Relaxed point defects in YCuOS (P4/nmm)

Each is one defect in a periodic cell, named by the atoms that it adds and removes. Nearby atoms may have rearranged, and its site needn't be the most stable one. Unless it was free, the lattice is the bulk crystal's, which may come from another functional.

One O vacancy (Cu16O15S16Y16, charge +1, atomic moments summing to 0.6 μB), relaxed in r2SCAN:
63
Lattice="-7.6178 -7.6178 0 7.6178 -7.6178 0 0 -7.6178 8.3499" pbc="T T T"
O -0.954 -14.283 0.02
O -2.851 -12.375 0.001
O 1.027 -12.449 0.001
O -0.944 -6.665 0.021
O -2.926 -4.832 0
O 0.953 -4.757 0.001
Y -2.866 -10.462 1.127
Y 0.969 -10.479 1.124
Y 4.75 -10.479 1.124
Y 0.97 -6.662 1.147
Y 4.75 -6.662 1.147
Y 0.966 -2.845 1.128
Y 0.876 -14.278 1.23
Y -2.774 -6.66 1.232
S -0.949 -16.181 2.729
S -4.759 -12.358 2.716
S -0.948 -12.382 2.729
S 2.86 -12.423 2.688
S -0.952 -8.565 2.729
S 2.859 -8.584 2.718
S -4.758 -8.529 2.697
S -0.952 -4.762 2.727
Cu 2.859 -10.493 4.14
Cu 2.859 -6.66 4.124
Cu -2.86 -16.174 4.195
Cu 0.968 -16.193 4.181
Cu -0.963 -14.287 4.186
Cu 2.86 -14.288 4.219
Cu -2.854 -12.397 4.179
Cu 0.974 -12.389 4.162
Cu 4.748 -12.387 4.164
Cu -4.757 -10.459 4.163
Cu -0.94 -10.473 4.162
Cu 6.662 -10.47 4.162
Cu -2.867 -8.574 4.186
Cu 0.958 -8.557 4.193
Cu -0.936 -6.668 4.181
Cu 0.955 -4.78 4.177
S 0.952 -18.104 5.617
S 0.939 -14.286 5.633
S 4.781 -14.285 5.633
S -2.849 -10.486 5.618
S 0.963 -10.481 5.617
S 4.757 -10.481 5.617
S -2.895 -14.285 5.657
S 0.995 -6.668 5.655
Y -4.758 -16.265 7.121
Y -4.758 -12.297 7.108
Y -0.94 -20.01 7.221
Y -0.957 -16.176 7.221
Y 2.86 -16.171 7.199
Y -0.958 -12.392 7.221
Y 2.86 -12.392 7.202
Y -0.941 -8.558 7.22
O -0.949 -18.091 8.348
O 2.859 -18.086 8.319
O 0.954 -16.188 8.348
O 4.766 -16.188 8.348
O -6.593 -16.116 8.348
O -2.924 -16.116 8.348
O 2.86 -14.282 8.348
O -0.95 -10.474 8.348
O 2.859 -10.478 8.328

One S vacancy (Cu16O16S15Y16, charge +2), loosely relaxed in r2SCAN:
63
Lattice="-7.6178 -7.6178 0 7.6178 -7.6178 0 0 -7.6178 8.3499" pbc="T T T"
O -0.956 -14.282 0.025
O -2.85 -12.366 0.034
O 0.952 -12.375 0.03
O -4.749 -10.466 0.033
O -0.965 -10.485 0.04
O 2.867 -10.483 0.041
O -6.665 -8.576 0.021
O -2.869 -8.581 0.039
O 4.772 -8.582 0.041
O -4.756 -6.664 0.024
O -2.867 -4.752 0.035
O -0.964 -2.846 0.034
Y 0.95 -10.431 1.117
Y -2.815 -6.665 1.117
Y 0.952 -6.664 1.052
Y 4.718 -6.663 1.112
Y 0.95 -2.895 1.112
Y 0.952 -14.285 1.161
Y -2.856 -10.473 1.193
Y 4.763 -10.476 1.189
S -4.79 -12.402 2.71
S -0.927 -8.544 2.712
S 2.83 -8.546 2.712
S -0.925 -4.785 2.711
S -0.93 -16.166 2.786
S -0.942 -12.395 2.788
S 2.844 -12.396 2.787
S -4.785 -8.549 2.786
Cu 0.952 -16.508 4.003
Cu -1.272 -14.284 3.987
Cu 3.175 -14.285 3.987
Cu 0.951 -12.072 3.987
Cu -4.712 -10.533 4.137
Cu 6.615 -10.531 4.138
Cu -4.753 -14.278 4.216
Cu -6.666 -12.339 4.247
Cu -2.933 -12.345 4.182
Cu 4.835 -12.346 4.177
Cu -0.996 -10.413 4.158
Cu 2.9 -10.416 4.156
Cu -2.786 -8.604 4.166
Cu 0.95 -8.599 4.239
Cu 4.689 -8.603 4.17
Cu -0.964 -6.66 4.218
S -2.861 -10.473 5.648
S 4.761 -10.475 5.648
S 0.953 -6.669 5.633
S 0.952 -18.038 5.668
S -2.802 -14.286 5.661
S 4.705 -14.285 5.659
S 0.954 -10.54 5.656
Y -0.944 -20.003 7.244
Y -1.021 -16.259 7.222
Y 2.925 -16.255 7.222
Y -4.768 -16.179 7.242
Y -4.771 -12.386 7.244
Y -1.018 -12.312 7.217
Y 2.919 -12.318 7.213
Y -0.946 -8.562 7.243
O 0.952 -16.177 8.242
O -0.941 -14.283 8.239
O 2.843 -14.283 8.241
O 0.951 -12.391 8.241

One S vacancy (Cu16O16S15Y16, charge -2), loosely relaxed in r2SCAN:
63
Lattice="-7.6178 -7.6178 0 7.6178 -7.6178 0 0 -7.6178 8.3499" pbc="T T T"
O 0.953 -12.402 0.015
O -6.665 -8.542 0.008
Y -2.857 -10.479 1.11
Y 0.95 -10.499 1.14
Y 4.765 -10.479 1.108
Y -2.844 -6.656 1.093
Y 0.949 -6.662 1.08
Y 4.751 -6.655 1.094
Y 0.948 -2.832 1.132
Y 0.951 -14.283 1.204
S -0.963 -12.275 2.65
S -0.917 -16.273 2.673
S -4.739 -12.422 2.668
S 2.861 -12.276 2.652
S -4.798 -8.651 2.669
S -0.981 -8.515 2.674
S 2.886 -8.513 2.672
S -0.975 -4.806 2.669
Cu 0.955 -8.496 4.013
Cu 0.951 -4.863 4.019
Cu -2.789 -16.188 4.11
Cu 4.693 -12.382 4.146
Cu -4.77 -10.5 4.119
Cu -0.932 -10.456 4.119
Cu 2.843 -10.455 4.123
Cu 6.668 -10.507 4.125
Cu -2.925 -8.569 4.107
Cu -4.674 -14.271 4.204
Cu -2.784 -12.375 4.156
Cu -1.038 -6.658 4.204
Cu 0.941 -16.318 4.529
Cu 0.955 -12.273 4.493
Cu -0.232 -14.286 5.007
Cu 2.124 -14.296 5.011
S -2.625 -14.292 5.504
S 4.523 -14.292 5.501
S 0.954 -18.376 5.605
S -2.86 -10.467 5.588
S 4.763 -10.468 5.59
S 0.952 -10.218 5.604
S 0.952 -6.677 5.592
Y 2.835 -12.355 7.148
Y -0.938 -19.998 7.201
Y -4.773 -16.183 7.198
Y -0.938 -16.215 7.163
Y 2.841 -16.212 7.159
Y -4.777 -12.379 7.2
Y -0.934 -12.351 7.157
Y -0.941 -8.564 7.2
O -0.945 -18.101 8.31
O 2.848 -18.098 8.31
O -2.855 -16.184 8.313
O 0.952 -16.202 8.321
O 4.755 -16.181 8.311
O -4.766 -14.281 8.333
O -0.933 -14.282 8.275
O 2.837 -14.28 8.28
O 6.67 -14.281 8.334
O -2.852 -12.381 8.294
O 0.954 -12.37 8.304
O 4.752 -12.382 8.29
O -0.944 -10.46 8.305
O 2.848 -10.464 8.305

One S vacancy (Cu16O16S15Y16, charge +1, atomic moments summing to 0.6 μB), loosely relaxed in r2SCAN:
63
Lattice="-7.6178 -7.6178 0 7.6178 -7.6178 0 0 -7.6178 8.3499" pbc="T T T"
O -2.852 -12.371 0.015
O 0.952 -12.374 0.006
O -4.752 -10.471 0.018
O -0.958 -10.478 0.016
O 2.862 -10.477 0.016
O -2.861 -8.578 0.022
O 4.764 -8.577 0.022
O -2.863 -4.753 0.015
O -0.963 -2.853 0.017
Y 0.951 -14.285 1.145
Y 0.951 -10.453 1.123
Y -2.838 -6.661 1.121
Y 0.952 -6.663 1.07
Y 4.741 -6.661 1.123
Y 0.951 -2.876 1.116
Y -2.855 -10.477 1.165
Y 4.759 -10.476 1.165
S -4.778 -12.392 2.713
S -0.941 -8.553 2.717
S 2.842 -8.553 2.717
S -0.936 -4.777 2.712
S -0.918 -16.157 2.769
S -0.935 -12.403 2.774
S 2.838 -12.404 2.773
S -4.798 -8.536 2.768
Cu -4.759 -10.487 4.122
Cu -0.959 -10.458 4.142
Cu 2.864 -10.46 4.139
Cu 6.661 -10.49 4.122
Cu -2.847 -8.571 4.143
Cu 4.75 -8.571 4.146
Cu 0.952 -16.115 4.221
Cu -4.742 -14.277 4.209
Cu -0.856 -14.287 4.22
Cu 2.757 -14.287 4.222
Cu 0.952 -12.454 4.201
Cu -2.878 -12.379 4.159
Cu 4.782 -12.38 4.154
Cu -6.666 -12.35 4.214
Cu 0.95 -8.599 4.207
Cu -0.976 -6.661 4.209
S 0.952 -18.026 5.608
S -2.777 -14.288 5.604
S 4.68 -14.287 5.604
S 0.952 -10.553 5.606
S -2.861 -10.473 5.619
S 4.763 -10.474 5.619
S 0.951 -6.672 5.612
Y -0.952 -19.995 7.228
Y -4.757 -16.189 7.228
Y -0.994 -16.226 7.202
Y 2.898 -16.225 7.202
Y -4.763 -12.378 7.228
Y -0.992 -12.34 7.197
Y 2.895 -12.341 7.197
Y -0.957 -8.571 7.227
O 0.951 -16.178 8.269
O -4.756 -14.283 8.348
O -0.943 -14.282 8.269
O 2.847 -14.281 8.27
O 6.659 -14.283 8.349
O 0.951 -12.391 8.264
O 0.951 -8.578 8.344

One S vacancy (Cu16O16S15Y16, charge -1, atomic moments summing to 0.6 μB), relaxed in r2SCAN:
63
Lattice="-7.6178 -7.6178 0 7.6178 -7.6178 0 0 -7.6178 8.3499" pbc="T T T"
O 0.951 -12.393 0.009
O -6.667 -8.557 0.001
Y -2.855 -10.479 1.125
Y 0.951 -10.483 1.133
Y 4.757 -10.478 1.126
Y -2.849 -6.658 1.106
Y 0.95 -6.661 1.086
Y 4.751 -6.657 1.107
Y 0.951 -2.844 1.129
Y 0.952 -14.284 1.18
S -0.904 -16.224 2.706
S -4.749 -12.41 2.688
S -0.942 -12.315 2.684
S 2.842 -12.317 2.686
S -4.811 -8.603 2.706
S -0.969 -8.528 2.691
S 2.872 -8.528 2.69
S -0.965 -4.792 2.688
Cu -2.798 -16.183 4.116
Cu 4.7 -12.385 4.148
Cu -4.756 -10.505 4.125
Cu -0.949 -10.45 4.132
Cu 6.657 -10.508 4.128
Cu 2.858 -10.45 4.133
Cu -2.917 -8.564 4.113
Cu 0.954 -8.542 4.087
Cu 0.952 -4.812 4.093
Cu -4.688 -14.273 4.209
Cu -2.793 -12.382 4.153
Cu -1.021 -6.657 4.209
Cu 0.947 -16.3 4.331
Cu 0.956 -12.297 4.287
Cu -0.294 -14.292 4.853
Cu 2.197 -14.302 4.853
S -2.645 -14.29 5.52
S 4.549 -14.289 5.519
S 0.953 -18.257 5.626
S -2.858 -10.466 5.6
S 4.761 -10.467 5.601
S 0.952 -10.342 5.622
S 0.952 -6.679 5.595
Y -0.937 -19.993 7.201
Y -4.774 -16.191 7.205
Y -0.952 -16.21 7.174
Y 2.854 -16.21 7.176
Y -4.778 -12.374 7.203
Y -0.947 -12.354 7.165
Y 2.847 -12.354 7.165
Y -0.941 -8.572 7.204
O -0.95 -18.097 8.323
O 2.852 -18.096 8.325
O -2.857 -16.185 8.328
O 0.95 -16.187 8.305
O 4.761 -16.184 8.327
O -4.761 -14.282 8.327
O -0.94 -14.279 8.285
O 2.842 -14.279 8.286
O 6.665 -14.281 8.329
O -2.857 -12.379 8.313
O 0.95 -12.379 8.293
O 4.759 -12.38 8.31
O -0.953 -10.468 8.328
O 2.855 -10.468 8.328

One Y vacancy (Cu16O16S16Y15, charge -3), loosely relaxed in r2SCAN:
63
Lattice="-7.6178 -7.6178 0 7.6178 -7.6178 0 0 -7.6178 8.3499" pbc="T T T"
O -2.87 -12.361 0.025
O -4.737 -10.493 0.026
O -0.969 -10.46 0.024
O 2.879 -10.46 0.024
O -2.838 -8.59 0.028
O 0.956 -8.578 0.023
O 4.748 -8.59 0.028
O -0.957 -6.666 0.019
O 2.866 -6.666 0.019
O 0.955 -4.755 0.02
O -2.838 -4.743 0.025
O -0.97 -2.874 0.026
Y 0.955 -10.574 1.124
Y -2.951 -6.665 1.123
Y 0.954 -6.665 1.146
Y 4.861 -6.664 1.123
Y 0.955 -2.759 1.12
Y -2.852 -10.474 1.168
Y 4.762 -10.474 1.168
S -0.99 -16.225 2.714
S -4.777 -12.39 2.745
S -0.987 -12.335 2.713
S 2.894 -12.339 2.712
S -4.719 -8.609 2.716
S -0.937 -8.548 2.742
S 2.844 -8.549 2.742
S -0.933 -4.771 2.745
Cu 0.951 -16.159 4.1
Cu -0.932 -14.277 4.078
Cu 2.841 -14.284 4.082
Cu 0.958 -12.398 4.105
Cu -4.735 -14.28 4.205
Cu -6.665 -12.355 4.225
Cu -2.85 -12.36 4.17
Cu 4.756 -12.36 4.169
Cu -4.738 -10.471 4.162
Cu -0.969 -10.474 4.157
Cu 2.881 -10.475 4.152
Cu 6.646 -10.469 4.165
Cu -2.858 -8.595 4.173
Cu 0.953 -8.598 4.209
Cu 4.767 -8.593 4.171
Cu -0.975 -6.661 4.205
S 0.956 -18.027 5.596
S -2.792 -14.287 5.595
S 0.954 -14.284 5.604
S 4.703 -14.286 5.596
S 0.956 -10.538 5.595
S 0.955 -6.673 5.603
S -2.85 -10.478 5.664
S 4.758 -10.477 5.665
Y -0.913 -20.035 7.25
Y -0.957 -16.2 7.243
Y 2.868 -16.199 7.242
Y -4.794 -12.417 7.249
Y -0.957 -12.372 7.239
Y 2.867 -12.373 7.24
Y -0.913 -8.538 7.25
Y -4.795 -16.157 7.25
O 0.956 -19.879 8.215
O -4.638 -14.286 8.214
O 6.548 -14.285 8.215
O 0.955 -8.689 8.217

One Cu vacancy (Cu15O16S16Y16, charge -1), loosely relaxed in r2SCAN:
63
Lattice="-7.6178 -7.6178 0 7.6178 -7.6178 0 0 -7.6178 8.3499" pbc="T T T"
O -0.942 -14.28 0.027
O -0.965 -6.663 0.025
O 2.853 -6.662 0.002
Y -2.871 -10.466 1.131
Y 0.963 -10.476 1.132
Y 4.752 -10.478 1.136
Y 0.946 -6.664 1.143
Y 4.763 -6.664 1.139
Y 0.962 -2.845 1.131
Y 0.974 -14.282 1.163
Y -2.878 -6.662 1.167
S -0.96 -16.187 2.725
S -4.762 -12.378 2.719
S -0.96 -12.363 2.723
S 2.857 -12.351 2.708
S -4.76 -8.589 2.706
S -0.951 -8.572 2.725
S 2.857 -8.558 2.72
S -0.948 -4.747 2.724
Cu -0.916 -14.275 4.145
Cu -0.986 -6.657 4.149
Cu -0.951 -18.084 4.168
Cu -2.856 -16.188 4.182
Cu 1.02 -16.119 4.175
Cu -6.668 -12.375 4.178
Cu -2.858 -12.376 4.179
Cu 1.023 -12.439 4.179
Cu 4.692 -12.438 4.178
Cu -0.955 -10.468 4.167
Cu 2.854 -10.495 4.174
Cu -4.761 -10.439 4.185
Cu 0.948 -8.569 4.177
Cu -2.923 -8.504 4.174
Cu 2.856 -6.659 4.166
S 0.947 -18.096 5.62
S -2.869 -14.282 5.623
S 0.928 -14.283 5.636
S 4.786 -14.284 5.632
S -2.852 -10.477 5.621
S 0.946 -10.472 5.618
S 4.765 -10.474 5.619
S 0.962 -6.663 5.622
Y -0.961 -20.01 7.212
Y -4.765 -16.189 7.205
Y -0.942 -16.174 7.208
Y 2.852 -16.163 7.176
Y -4.764 -12.375 7.204
Y -0.945 -12.394 7.207
Y 2.854 -12.404 7.174
Y -0.957 -8.557 7.214
O 0.954 -19.998 8.348
O -0.953 -18.089 8.345
O 2.859 -18.074 8.316
O -6.663 -16.183 8.348
O -2.859 -16.182 8.347
O 0.957 -16.182 8.348
O 4.753 -16.186 8.346
O -4.759 -14.278 8.339
O -2.861 -12.381 8.347
O 0.956 -12.382 8.346
O 4.752 -12.382 8.345
O -0.955 -10.475 8.343
O 2.856 -10.488 8.313

One interstitial O atom (Cu16O17S16Y16, charge -1, atomic moments summing to 0.9 μB), loosely relaxed in r2SCAN:
65
Lattice="-7.6178 -7.6178 0 7.6178 -7.6178 0 0 -7.6178 8.3499" pbc="T T T"
O 0.953 -8.568 0.066
O -0.959 -6.658 0.085
O 2.862 -6.659 0.075
O 0.953 -4.735 0.104
Y 0.951 -14.267 1.04
Y -2.84 -10.469 1.113
Y 0.953 -10.484 1.14
Y 4.745 -10.466 1.113
Y -2.878 -6.666 1.13
Y 4.781 -6.666 1.127
Y 0.953 -6.661 1.205
Y 0.953 -2.823 1.167
S -1.169 -16.323 2.647
S -4.546 -8.722 2.648
S -4.771 -12.391 2.75
S -1.054 -12.258 2.667
S 2.967 -12.243 2.662
S -0.921 -8.55 2.741
S 2.825 -8.549 2.739
S -0.939 -4.77 2.752
O 0.97 -14.436 3.193
Cu -0.858 -14.334 4.039
Cu 2.809 -14.321 4.006
Cu -0.953 -18.085 4.179
Cu 0.982 -16.25 4.211
Cu -4.74 -14.282 4.21
Cu -6.665 -12.364 4.201
Cu -2.853 -12.364 4.183
Cu 0.939 -12.398 4.239
Cu 4.761 -12.354 4.185
Cu -4.747 -10.485 4.188
Cu -0.933 -10.472 4.19
Cu 2.834 -10.471 4.195
Cu -2.814 -8.602 4.223
Cu 0.95 -8.569 4.203
Cu 4.719 -8.602 4.224
Cu -0.975 -6.661 4.212
S 0.953 -18.028 5.606
S -2.744 -14.284 5.552
S 4.647 -14.281 5.552
S 0.955 -10.493 5.631
S 0.953 -6.655 5.626
S -2.841 -10.49 5.659
S 4.752 -10.486 5.659
S 0.936 -14.208 5.932
Y -0.976 -19.968 7.182
Y -4.745 -16.213 7.194
Y -0.922 -16.143 7.232
Y 2.825 -16.144 7.226
Y -4.738 -12.352 7.182
Y -0.965 -8.597 7.192
Y -0.917 -12.398 7.257
Y 2.82 -12.398 7.252
O 0.952 -19.96 8.279
O -0.937 -18.076 8.319
O 2.843 -18.075 8.315
O -2.843 -16.177 8.308
O 4.747 -16.176 8.303
O -4.738 -14.278 8.277
O 6.642 -14.278 8.273
O -2.855 -12.382 8.326
O 4.758 -12.383 8.324
O -0.946 -10.471 8.347
O 2.852 -10.473 8.345
O 0.953 -8.587 8.311

One interstitial S atom (Cu16O16S17Y16, charge -2), loosely relaxed in r2SCAN:
65
Lattice="-7.6178 -7.6178 0 7.6178 -7.6178 0 0 -7.6178 8.3499" pbc="T T T"
O -0.949 -14.258 0.007
O -0.954 -10.486 0.012
O -0.956 -6.64 0.001
O -0.951 -2.865 0.005
O -2.829 -12.373 0.086
O -4.762 -10.432 0.078
O 2.857 -6.687 0.062
O 0.92 -4.754 0.083
Y 0.992 -14.217 0.988
Y 0.991 -10.519 0.985
Y 4.724 -10.518 0.982
Y -2.896 -6.6 0.982
Y -2.816 -10.42 1.164
Y 0.913 -6.702 1.15
Y 4.8 -6.705 1.153
Y 0.91 -2.805 1.163
S 2.867 -12.361 1.953
S -0.961 -16.195 2.634
S -0.947 -8.573 2.636
S -4.766 -12.367 2.696
S -0.898 -12.383 2.674
S -4.761 -8.559 2.682
S 2.856 -8.581 2.665
S -1.021 -4.766 2.671
Cu 2.862 -14.164 3.536
Cu 2.855 -10.585 3.563
Cu 0.994 -16.119 4.114
Cu -1.029 -14.371 4.094
Cu -2.839 -12.395 4.112
Cu -0.97 -10.447 4.079
Cu 6.683 -10.448 4.078
Cu 1.014 -8.686 4.106
Cu 4.701 -8.685 4.112
Cu -2.897 -8.499 4.123
Cu -0.867 -6.756 4.095
Cu 2.854 -6.678 4.112
Cu 0.924 -4.776 4.107
Cu -4.767 -10.452 4.165
Cu 0.662 -12.451 4.3
Cu 5.059 -12.458 4.334
S 2.851 -12.386 4.852
S 0.959 -18.104 5.522
S -2.891 -14.301 5.526
S -2.868 -10.482 5.517
S 0.986 -6.68 5.529
S 0.677 -14.495 5.726
S 5.033 -14.483 5.729
S 0.692 -10.276 5.738
S 5.015 -10.289 5.738
Y -4.763 -12.372 7.036
Y -4.763 -16.246 7.137
Y 2.854 -16.113 7.123
Y -0.884 -12.372 7.142
Y -1.017 -19.99 7.151
Y -0.955 -16.19 7.213
Y -0.949 -8.565 7.207
Y 2.855 -12.364 7.43
O 0.911 -19.989 8.092
O 2.856 -18.045 8.102
O -4.762 -14.313 8.113
O -2.815 -12.37 8.086
O -6.649 -16.176 8.345
O -2.877 -16.177 8.342
O 0.975 -16.187 8.334
O 4.739 -16.186 8.329

One interstitial S atom (Cu16O16S17Y16, charge -1, atomic moments summing to 0.9 μB), loosely relaxed in r2SCAN:
65
Lattice="-7.6178 -7.6178 0 7.6178 -7.6178 0 0 -7.6178 8.3499" pbc="T T T"
O -0.932 -14.267 0
O -0.935 -10.489 0.002
O 0.944 -4.759 0.046
O -2.807 -12.378 0.072
O -4.753 -10.442 0.054
O 2.864 -6.694 0.052
Y 0.995 -14.252 1.028
Y 0.993 -10.505 1.03
Y 4.763 -10.511 0.964
Y -2.852 -6.626 0.962
Y -2.812 -10.431 1.15
Y 0.924 -6.694 1.132
Y 4.805 -6.705 1.141
Y 0.924 -2.823 1.136
S 2.985 -12.378 2.055
S -0.969 -16.206 2.617
S -0.966 -8.548 2.622
S -4.762 -12.378 2.691
S -0.919 -12.38 2.652
S 2.846 -8.605 2.678
S -4.77 -8.537 2.68
S -1.011 -4.761 2.673
Cu 3.082 -14.156 3.605
Cu 3.067 -10.614 3.588
Cu 1.005 -16.152 4.11
Cu -1.065 -14.413 4.088
Cu -2.814 -12.391 4.143
Cu -4.785 -10.478 4.126
Cu -1.032 -10.386 4.062
Cu 6.716 -10.432 4.058
Cu 4.706 -8.674 4.128
Cu 1.01 -8.623 4.111
Cu -2.891 -8.497 4.134
Cu -0.901 -6.707 4.069
Cu 2.828 -6.668 4.117
Cu 0.923 -4.768 4.099
Cu 0.443 -12.418 4.424
Cu 4.985 -12.376 4.384
S 2.625 -12.381 4.805
S 0.952 -18.114 5.544
S -2.921 -14.32 5.527
S -2.91 -10.46 5.524
S 0.956 -6.66 5.543
S 0.653 -14.529 5.693
S 4.966 -14.409 5.685
S 4.97 -10.361 5.691
S 0.655 -10.242 5.692
Y -4.764 -12.38 7.04
Y -4.772 -16.232 7.144
Y 2.845 -16.14 7.136
Y -0.882 -12.379 7.141
Y -0.968 -20 7.173
Y -0.943 -16.207 7.187
Y -0.944 -8.551 7.183
Y 2.894 -12.379 7.409
O -2.815 -12.378 8.083
O 0.953 -19.997 8.188
O 2.856 -18.07 8.156
O -4.758 -14.303 8.161
O -6.648 -16.179 8.335
O -2.866 -16.196 8.302
O 0.973 -16.199 8.336
O 4.748 -16.183 8.297
O -0.935 -14.273 8.321
O -0.936 -10.48 8.323

One interstitial Y atom (Cu16O16S16Y17, charge +3), loosely relaxed in r2SCAN:
65
Lattice="-7.6178 -7.6178 0 7.6178 -7.6178 0 0 -7.6178 8.3499" pbc="T T T"
O -2.838 -12.306 0.036
O -0.969 -10.419 0.034
O 2.87 -10.419 0.035
O -2.87 -8.52 0.017
O 0.951 -8.502 0.041
O 4.773 -8.52 0.016
O -2.876 -4.687 0.038
O -0.963 -6.611 0.073
O 2.868 -6.611 0.074
O 0.952 -4.698 0.055
Y 0.954 -14.162 0.743
Y 0.95 -2.791 1.023
Y -2.862 -10.408 1.136
Y 0.95 -10.413 1.089
Y 4.768 -10.408 1.135
Y -2.864 -6.595 1.088
Y 4.771 -6.596 1.087
Y 0.951 -6.595 1.186
S -0.944 -16.265 2.745
S -4.727 -12.381 2.747
S -4.791 -8.633 2.737
S -0.933 -8.578 2.68
S 2.831 -8.572 2.681
S -0.993 -4.76 2.744
S -0.782 -12.606 2.866
S 2.665 -12.61 2.882
Y 0.931 -14.632 3.698
Cu 0.988 -17.312 3.802
Cu -1.873 -14.579 3.897
Cu 3.748 -14.564 3.902
Cu -0.639 -10.538 3.905
Cu 2.541 -10.526 3.895
Cu -4.592 -14.285 4.139
Cu 4.618 -12.293 4.138
Cu -4.415 -10.564 4.072
Cu 6.392 -10.572 4.119
Cu 0.945 -8.365 4.145
Cu -1.095 -6.641 4.145
Cu -2.697 -12.309 4.17
Cu -6.65 -12.197 4.161
Cu 4.382 -8.92 4.238
Cu -2.442 -8.864 4.291
Cu 0.972 -12.182 4.779
S 0.959 -6.525 5.529
S -2.825 -10.512 5.7
S 4.724 -10.522 5.7
S 0.949 -10.219 5.68
S 0.932 -18.012 5.809
S 4.798 -14.264 5.766
S -2.886 -14.246 5.774
S 0.956 -14.061 6.058
Y -0.997 -19.88 7.134
Y -4.724 -16.146 7.149
Y -4.718 -12.262 7.136
Y -0.986 -8.527 7.153
Y -0.96 -16.126 7.268
Y 2.863 -16.126 7.27
Y -0.974 -12.332 7.28
Y 2.881 -12.331 7.282
O 0.951 -19.874 8.2
O -4.722 -14.205 8.227
O 6.629 -14.205 8.224
O 0.954 -8.517 8.232
O -4.745 -18.025 8.343
O -0.969 -10.407 8.341

One interstitial Y atom (Cu16O16S16Y17, charge +2, atomic moments summing to 0.7 μB), loosely relaxed in r2SCAN:
65
Lattice="-7.6178 -7.6178 0 7.6178 -7.6178 0 0 -7.6178 8.3499" pbc="T T T"
O -2.843 -12.293 0.037
O -0.97 -10.416 0.04
O 2.866 -10.415 0.038
O -2.878 -4.675 0.038
O 0.949 -8.492 0.06
O -0.961 -6.607 0.084
O 2.857 -6.607 0.084
O 0.949 -4.695 0.076
Y 0.95 -14.13 0.767
Y 0.944 -2.761 1.015
Y -2.869 -10.384 1.123
Y 0.947 -10.402 1.098
Y 4.769 -10.386 1.125
Y -2.874 -6.598 1.08
Y 4.772 -6.599 1.081
Y 0.947 -6.593 1.197
S -1.127 -16.194 2.7
S -4.605 -8.576 2.729
S -0.891 -8.587 2.691
S 2.778 -8.591 2.696
S -1.014 -4.753 2.746
S -4.701 -12.391 2.757
S -0.732 -12.668 2.899
S 2.626 -12.669 2.901
Cu 1.049 -17.551 3.74
Y 0.934 -14.894 3.746
Cu -1.903 -14.525 3.915
Cu 3.781 -14.469 3.905
Cu 2.572 -10.561 3.93
Cu -0.691 -10.548 3.931
Cu -4.331 -10.546 4.027
Cu -4.591 -14.295 4.146
Cu 4.627 -12.221 4.117
Cu 6.404 -10.512 4.102
Cu -1.105 -6.627 4.149
Cu 0.96 -4.73 4.103
Cu -2.665 -12.285 4.191
Cu 4.406 -8.904 4.197
Cu 0.94 -8.402 4.21
Cu -2.471 -8.812 4.267
Cu 0.937 -12.259 4.672
S 0.954 -6.541 5.559
S -2.799 -10.49 5.706
S 4.715 -10.506 5.7
S 0.951 -10.299 5.693
S 0.923 -17.942 5.837
S -2.902 -14.212 5.805
S 4.806 -14.232 5.795
S 0.948 -14.075 6.051
Y -1.005 -19.869 7.128
Y -4.736 -16.136 7.141
Y -4.716 -12.25 7.131
Y -0.983 -8.514 7.144
Y -0.949 -16.115 7.275
Y 2.848 -16.114 7.275
Y -0.961 -12.327 7.288
Y 2.86 -12.326 7.287
O 0.949 -19.86 8.191
O -4.73 -14.193 8.223
O 6.628 -14.191 8.223
O 0.951 -8.488 8.238
O -4.748 -18.009 8.339
O -2.87 -16.125 8.336
O 4.764 -16.126 8.337
O -0.975 -10.391 8.334

One interstitial Cu atom (Cu17O16S16Y16, charge +1), loosely relaxed in r2SCAN:
65
Lattice="-7.6178 -7.6178 0 7.6178 -7.6178 0 0 -7.6178 8.3499" pbc="T T T"
O 0.95 -12.34 -0.001
O -0.958 -10.442 0.007
O 2.852 -10.442 0.016
O -2.866 -8.542 0.003
O 0.946 -8.539 0.009
O 4.76 -8.54 0.006
O -0.957 -6.637 0.012
O 2.852 -6.639 0.007
O 0.945 -4.743 0.007
Y 0.942 -14.237 1.041
Y 0.948 -2.841 1.046
Y -2.846 -10.458 1.107
Y 4.742 -10.451 1.112
Y 0.944 -10.438 1.137
Y -2.844 -6.627 1.104
Y 0.949 -6.64 1.144
Y 4.742 -6.622 1.112
S -4.752 -12.365 2.703
S -0.964 -12.338 2.699
S 2.866 -12.341 2.713
S -0.949 -8.542 2.701
S 2.857 -8.54 2.707
S -0.969 -4.747 2.707
S -0.867 -16.152 2.781
S -4.855 -8.546 2.769
Cu 0.922 -17.278 3.888
Cu 1.059 -14.979 3.876
Cu 3.328 -14.266 3.938
Cu -1.23 -14.24 4.045
Cu -4.424 -10.471 4.004
Cu 6.291 -10.459 3.983
Cu 0.968 -12.457 4.145
Cu -6.668 -12.22 4.121
Cu -0.867 -10.501 4.145
Cu 2.799 -10.471 4.149
Cu -2.843 -12.364 4.178
Cu 4.755 -12.327 4.22
Cu 0.947 -8.544 4.178
Cu 4.592 -8.521 4.23
Cu -0.897 -6.593 4.156
Cu 2.786 -6.598 4.155
Cu -2.625 -8.572 4.266
S -2.88 -14.255 5.642
S 0.955 -10.459 5.611
S -2.838 -10.447 5.644
S 0.947 -6.636 5.606
S 4.78 -14.266 5.66
S 4.74 -10.432 5.652
S 0.961 -18.188 5.815
S 0.908 -14.141 5.827
Y -0.951 -19.958 7.2
Y -4.763 -16.159 7.184
Y -0.954 -16.159 7.221
Y 2.848 -16.165 7.226
Y -0.956 -12.357 7.203
Y 2.841 -12.358 7.205
Y -4.767 -12.338 7.198
Y -0.958 -8.543 7.188
O -2.864 -19.967 8.327
O -4.756 -18.058 8.329
O -4.756 -14.256 8.326
O 6.648 -14.258 8.326
O -2.862 -12.348 8.335
O -0.966 -10.439 8.332
O 0.948 -8.541 8.302
